Relaxed surfaces of Mo2Tc3AlW (P4/mmm)

Miller indices refer to the conventional cell with roughly a = 3.1 Å, c = 21.6 Å. A slab's termination, or an adsorbate's site, needn't be the most stable one. Unless it was free, the lattice is the bulk crystal's, which may come from another functional.

A (001) slab (2 Al, 4 Mo, 6 Tc and 2 W atoms), relaxed in r2SCAN with the first 8 atoms held:
14
Lattice="3.1077 0 0 0 3.1077 0 0 0 34.6798" pbc="T T F"
Tc 1.554 1.554 11.872
Al 0 0 13.35
Tc 1.554 1.554 14.957
W 0 0 16.365
Tc 1.554 1.554 18
Mo 0 0 19.566
Mo 1.554 1.554 21.133
Mo 0 0 22.701
Al 0 0 7.483
Tc 1.554 1.554 8.798
Mo 0 0 10.386
Tc 1.554 1.554 24.258
W 0 0 25.923
Tc 1.554 1.554 27.209

A (110) slab (10 Al, 20 Mo, 30 Tc and 10 W atoms), relaxed in r2SCAN:
70
Lattice="4.395 0 0 0 21.5463 0 0 0 23.53" pbc="T T F"
Al 0 2.993 7.266
Al 0 18.553 7.266
Mo 0 0 7.425
W 0 5.949 7.396
Mo 0 9.167 7.389
Mo 2.198 10.773 7.391
Mo 0 12.38 7.389
W 0 15.597 7.396
Tc 2.198 1.504 7.503
Tc 2.198 4.548 7.492
Tc 2.198 7.638 7.535
Tc 2.198 13.909 7.535
Tc 2.198 16.999 7.492
Tc 2.198 20.042 7.503
Mo 2.198 0 9.536
W 2.198 5.997 9.52
Mo 2.198 9.208 9.52
Mo 0 10.773 9.507
Mo 2.198 12.338 9.52
W 2.198 15.549 9.52
Tc 0 1.509 9.564
Tc 0 4.599 9.583
Tc 0 7.641 9.553
Tc 0 13.905 9.553
Tc 0 16.947 9.583
Tc 0 20.037 9.564
Al 2.198 3.013 9.653
Al 2.198 18.533 9.653
Mo 0 0 11.765
Tc 2.198 1.5 11.765
Al 0 3.007 11.765
Tc 2.198 4.622 11.765
W 0 6.025 11.765
Tc 2.198 7.665 11.765
Mo 0 9.203 11.765
Mo 2.198 10.773 11.765
Mo 0 12.344 11.765
Tc 2.198 13.881 11.765
W 0 15.522 11.765
Tc 2.198 16.925 11.765
Al 0 18.539 11.765
Tc 2.198 20.046 11.765
Al 2.198 3.013 13.877
Tc 0 4.599 13.947
Tc 0 16.947 13.947
Al 2.198 18.533 13.877
Mo 2.198 0 13.994
Tc 0 1.509 13.966
W 2.198 5.997 14.01
Tc 0 7.641 13.977
Mo 2.198 9.208 14.011
Mo 0 10.773 14.023
Mo 2.198 12.338 14.011
Tc 0 13.905 13.977
W 2.198 15.549 14.01
Tc 0 20.037 13.966
Tc 2.198 1.504 16.027
Tc 2.198 4.548 16.038
Tc 2.198 7.638 15.996
Tc 2.198 13.909 15.996
Tc 2.198 16.999 16.038
Tc 2.198 20.042 16.027
Mo 0 0 16.105
W 0 5.949 16.134
Mo 0 9.167 16.141
Mo 2.198 10.773 16.14
Mo 0 12.38 16.141
W 0 15.597 16.134
Al 0 2.993 16.264
Al 0 18.553 16.264

A (107) slab (10 Al, 20 Mo, 30 Tc and 10 W atoms), relaxed in r2SCAN:
70
Lattice="3.1077 0 0 0 30.6184 0 0 0 23.7028" pbc="T T F"
W 0 4.248 7.476
Mo 0 8.679 7.476
Mo 1.554 10.916 7.457
Mo 0 13.16 7.484
Tc 1.554 19.653 7.523
Al 0 21.885 7.531
Tc 1.554 24.109 7.549
Al 0 30.453 7.531
Tc 1.554 2.123 7.582
Tc 1.554 6.37 7.579
Tc 1.554 15.334 7.572
W 0 17.671 7.602
Mo 0 26.255 7.592
Tc 1.554 28.262 7.557
W 0 1.951 9.6
Tc 1.554 4.206 9.638
Mo 0 6.467 9.642
Mo 1.554 8.686 9.596
Mo 0 10.913 9.566
Tc 1.554 13.09 9.623
W 0 15.393 9.632
Mo 0 23.935 9.631
Tc 1.554 17.496 9.665
Al 0 19.668 9.732
Tc 1.554 21.779 9.698
Tc 1.554 26.142 9.659
Al 0 28.28 9.733
Tc 1.554 30.467 9.743
Mo 0 8.708 11.825
Tc 1.554 10.907 11.836
W 0 13.173 11.845
Tc 1.554 15.257 11.783
Tc 1.554 23.946 11.818
Al 0 26.099 11.825
Tc 1.554 2.047 11.867
Mo 0 4.246 11.878
Mo 1.554 6.477 11.851
Al 0 17.474 11.878
Tc 1.554 19.627 11.885
Mo 0 21.786 11.851
Tc 1.554 28.316 11.92
W 0 30.4 11.858
Tc 1.554 13.106 13.96
Al 0 15.293 13.97
Tc 1.554 17.43 14.044
Tc 1.554 21.793 14.005
Al 0 23.905 13.971
Tc 1.554 26.076 14.038
Mo 0 2.041 14.136
Mo 1.554 4.268 14.107
Mo 0 6.487 14.061
Tc 1.554 8.748 14.065
W 0 11.003 14.103
Mo 0 19.637 14.072
W 0 28.18 14.07
Tc 1.554 30.483 14.08
Tc 1.554 6.584 16.124
Tc 1.554 10.831 16.121
Tc 1.554 15.31 16.146
Mo 0 17.318 16.111
W 0 25.901 16.101
Tc 1.554 28.239 16.131
Mo 1.554 2.038 16.246
Mo 0 4.275 16.227
W 0 8.706 16.226
Al 0 13.119 16.172
Tc 1.554 19.464 16.154
Al 0 21.688 16.172
Tc 1.554 23.919 16.18
Mo 0 30.412 16.219
